Relaxed crystal structures

MnO2 (C2/m), relaxed in HSE06:
{"group": "C2/m", "cell": {"a": 13.518, "b": 2.847, "c": 4.476, "beta": 92.57}, "sites": [["Mn", "2a", 0, 0, 0], ["Mn", "4i", 0.1588, 0.5, 0.5211], ["O", "4i", 0.0986, 0, 0.3127], ["O", "4i", 0.0628, 0.5, 0.8153], ["O", "4i", 0.2281, 0, 0.7111]]}
